Sr2LuAgF8 (I4/mmm)

Sr2LuAgF8 was built from Ca2LaAgF8 (I4/mmm; itself a constructed crystal) by replacing Ca by Sr, then replacing La by Lu.

Method
Structure relaxed by r2SCAN in our DFT code. Relaxed separately: the hybrid HSE06 (VASP) and PBEsol (our DFT code).

Computing times, on virtual CPUs of a shared AMD EPYC server
Method | k-points | One run
r2SCAN (our DFT code) | 6×6×6 | 59 s on 1 CPU
PBEsol (our DFT code) | 6×6×6 | 37 s on 1 CPU
MS0 (VASP) | 6×6×6 | not given
r2SCAN+D3(BJ)-ATM (our DFT code) | 6×6×6 | 2.1 min on 1 CPU
DD-RSH-CAM (VASP) | 3×3×3 | not given
HSE06 (VASP) | 3×3×3 | not given
One run is the wall time to compute the 12-atom cell from scratch, at fixed geometry with those k-points, plus any analysis of its bands, orbitals and charges, which differs between methods. One run of DD-RSH-CAM (VASP) leaves out the run for its permittivity. Semilocal runs correct the energies, forces and stresses of HSE06 (VASP) for a coarse k-mesh, and a single run's time leaves them out.

The HSE06 k-mesh is coarse, which can put its gap about 0.05 eV off.

Structure
The crystal is tetragonal (I4/mmm). Its primitive cell in extended XYZ format, in Å:
12
Lattice="-2.8557 2.8557 5.5092 2.8557 -2.8557 5.5092 2.8557 2.8557 -5.5092" pbc="T T T"
F 1.301 1.301 4.192
F 1.555 1.555 1.317
F -1.301 1.301 4.192
F 1.301 -1.301 6.826
F 1.555 1.555 -1.317
F 1.301 1.301 6.826
F 1.301 -1.301 4.192
F -1.301 1.301 6.826
Sr 0 2.856 2.755
Sr 2.856 0 2.755
Ag 0 0 0
Lu 0 0 5.509

Sr has 8 F at 2.49 Å; Lu has 8 F at 2.26 Å; Ag has 8 F at 2.56 Å.

Properties
Band gap (eV): r2SCAN gives 3.76, HSE06 gives 5.32, PBEsol gives 3.13
Formation energy (eV/atom): r2SCAN gives −3.764, HSE06 gives −3.644, PBEsol gives −3.454
Volume per atom (Å³): r2SCAN gives 14.98, HSE06 gives 15.32, PBEsol gives 14.79
Mean static permittivity: r2SCAN gives 7.7, PBEsol gives 8.7
Bulk modulus (GPa): PBEsol gives 80
Harmonic-mean electron mass (m_e): r2SCAN gives 0.580, PBEsol gives 0.565

In r2SCAN the gap is nearly direct; the valence edge is mainly Ag d. The hybrid DD-RSH-CAM in the program VASP disagrees on the band gap, giving 9.02 eV.

Stability
At 0 K, r2SCAN finds no imaginary vibration at the zone centre.